Relaxed structures from a DFT study of TaN (P-6m2); WC-type structure, in shear on (10-11) along [-12-10]

They can include metastable forms, forms that only their symmetry keeps from distorting, and reference structures, such as a clean host or a free molecule. Many lattices were held, and may come from another functional.

The crystal (1 N and 1 Ta atoms), relaxed in r2SCAN with its shear strain held at 1.4% and its other strains free:
2
Lattice="-1.4402 -1.6812 1.9077 2.9359 0 0 0.0253 2.1639 1.9077" pbc="T T T"
Ta 0.001 0 0
N 1.489 0.522 1.59

The crystal (1 N and 1 Ta atoms), relaxed in r2SCAN with its shear strain held at 3.5% and its other strains free:
2
Lattice="-1.3996 -1.682 1.9092 2.9355 0 0 0.0649 2.163 1.9092" pbc="T T T"
N 1.522 0.521 1.592
Ta -1.333 0.481 3.817

The crystal (1 N and 1 Ta atoms), relaxed in r2SCAN with its shear strain held at 7% and its other strains free:
2
Lattice="-1.3331 -1.6826 1.9147 2.9351 0 0 0.1323 2.1611 1.9147" pbc="T T T"
N 1.577 0.521 1.6
Ta -1.199 0.477 3.825

The crystal (1 N and 1 Ta atoms), relaxed in r2SCAN with its shear strain held at 10.5% and its other strains free:
2
Lattice="-1.2679 -1.6836 1.9238 2.9362 0 0 0.2004 2.1567 1.9238" pbc="T T T"
N 1.635 0.52 1.614
Ta 1.869 0.47 3.837

The crystal (1 N and 1 Ta atoms), relaxed in r2SCAN with its shear strain held at 14% and its other strains free:
2
Lattice="-1.2067 -1.6838 1.9364 2.9385 0 0 0.2728 2.1505 1.9364" pbc="T T T"
N 1.7 0.519 1.635
Ta 1.998 0.461 3.851

The crystal (1 N and 1 Ta atoms), relaxed in r2SCAN with its shear strain held at 21% and its other strains free:
2
Lattice="-1.1216 -1.6651 1.9749 2.965 0 0 0.4516 2.1371 1.9749" pbc="T T T"
N 1.872 0.53 1.702
Ta 2.252 0.456 3.893

The crystal (1 N and 1 Ta atoms), relaxed in r2SCAN with its shear strain held at 17.5% and its other strains free:
2
Lattice="-1.1564 -1.6769 1.9537 2.9476 0 0 0.3549 2.1453 1.9537" pbc="T T T"
N 1.778 0.524 1.665
Ta 2.125 0.458 3.871

The crystal (1 N and 1 Ta atoms), relaxed in PBEsol with its shear strain held at 1.4% and its other strains free:
2
Lattice="-1.4343 -1.6756 1.9 2.925 0 0 0.0246 2.1537 1.9" pbc="T T T"
Ta 0.001 0 0
N 1.483 0.518 1.583

The crystal (1 N and 1 Ta atoms), relaxed in PBEsol with its shear strain held at 3.5% and its other strains free:
2
Lattice="-1.393 -1.6761 1.9015 2.9248 0 0 0.0627 2.1529 1.9015" pbc="T T T"
N 1.515 0.518 1.586
Ta -1.328 0.477 3.802

The crystal (1 N and 1 Ta atoms), relaxed in PBEsol with its shear strain held at 7% and its other strains free:
2
Lattice="-1.3249 -1.6785 1.9068 2.9235 0 0 0.128 2.1494 1.9068" pbc="T T T"
N 1.568 0.516 1.594
Ta -1.193 0.47 3.809

The crystal (1 N and 1 Ta atoms), relaxed in PBEsol with its shear strain held at 10.5% and its other strains free:
2
Lattice="-1.2576 -1.6814 1.9152 2.9228 0 0 0.1939 2.1444 1.9152" pbc="T T T"
N 1.623 0.514 1.607
Ta -1.061 0.461 3.819

The crystal (1 N and 1 Ta atoms), relaxed in PBEsol with its shear strain held at 14% and its other strains free:
2
Lattice="-1.1952 -1.6834 1.9275 2.9244 0 0 0.2646 2.1378 1.9275" pbc="T T T"
N 1.686 0.512 1.627
Ta 1.992 0.45 3.834

The crystal (1 N and 1 Ta atoms), relaxed in PBEsol with its shear strain held at 21% and its other strains free:
2
Lattice="-1.1106 -1.6682 1.9657 2.9508 0 0 0.4429 2.1189 1.9657" pbc="T T T"
N 1.856 0.518 1.696
Ta 2.246 0.436 3.874

The crystal (1 N and 1 Ta atoms), relaxed in PBEsol with its shear strain held at 19.25% and its other strains free:
2
Lattice="-1.1214 -1.6757 1.9542 2.9387 0 0 0.3884 2.1248 1.9542" pbc="T T T"
N 1.804 0.515 1.675
Ta 2.182 0.438 3.862

The crystal (1 N and 1 Ta atoms), relaxed in PBEsol with its shear strain held at 17.5% and its other strains free:
2
Lattice="-1.1436 -1.6789 1.9441 2.9329 0 0 0.3448 2.1295 1.9441" pbc="T T T"
N 1.761 0.514 1.657
Ta 2.119 0.442 3.852

The crystal (1 N and 1 Ta atoms), relaxed in RPBE with its shear strain held at 1.4% and its other strains free:
2
Lattice="-1.4539 -1.6973 1.9261 2.9639 0 0 0.0256 2.1851 1.9261" pbc="T T T"
Ta 0 0 0
N 1.504 0.527 1.605

The crystal (1 N and 1 Ta atoms), relaxed in RPBE with its shear strain held at 3.5% and its other strains free:
2
Lattice="-1.4131 -1.6975 1.9278 2.9641 0 0 0.0654 2.1843 1.9278" pbc="T T T"
N 1.537 0.527 1.608
Ta -1.347 0.486 3.854

The crystal (1 N and 1 Ta atoms), relaxed in RPBE with its shear strain held at 7% and its other strains free:
2
Lattice="-1.3467 -1.6988 1.9334 2.9637 0 0 0.1343 2.1818 1.9334" pbc="T T T"
N 1.593 0.526 1.616
Ta -1.211 0.482 3.862

The crystal (1 N and 1 Ta atoms), relaxed in RPBE with its shear strain held at 10.5% and its other strains free:
2
Lattice="-1.2819 -1.6996 1.9425 2.9646 0 0 0.2046 2.1777 1.9425" pbc="T T T"
N 1.652 0.525 1.63
Ta 1.886 0.475 3.873

The crystal (1 N and 1 Ta atoms), relaxed in RPBE with its shear strain held at 14% and its other strains free:
2
Lattice="-1.2216 -1.699 1.9561 2.9683 0 0 0.2788 2.1714 1.9561" pbc="T T T"
N 1.719 0.525 1.653
Ta 2.017 0.466 3.889

The crystal (1 N and 1 Ta atoms), relaxed in RPBE with its shear strain held at 21% and its other strains free:
2
Lattice="-1.1465 -1.6772 1.9971 3.0016 0 0 0.469 2.155 1.9971" pbc="T T T"
N 1.903 0.536 1.726
Ta 2.274 0.46 3.933

The crystal (1 N and 1 Ta atoms), relaxed in RPBE with its shear strain held at 19.25% and its other strains free:
2
Lattice="-1.1586 -1.6843 1.9854 2.9899 0 0 0.4149 2.1606 1.9854" pbc="T T T"
N 1.851 0.534 1.705
Ta 2.21 0.462 3.92

The crystal (1 N and 1 Ta atoms), relaxed in RPBE with its shear strain held at 17.5% and its other strains free:
2
Lattice="-1.1751 -1.6905 1.9746 2.9803 0 0 0.3653 2.1649 1.9746" pbc="T T T"
N 1.803 0.53 1.686
Ta 2.145 0.463 3.909
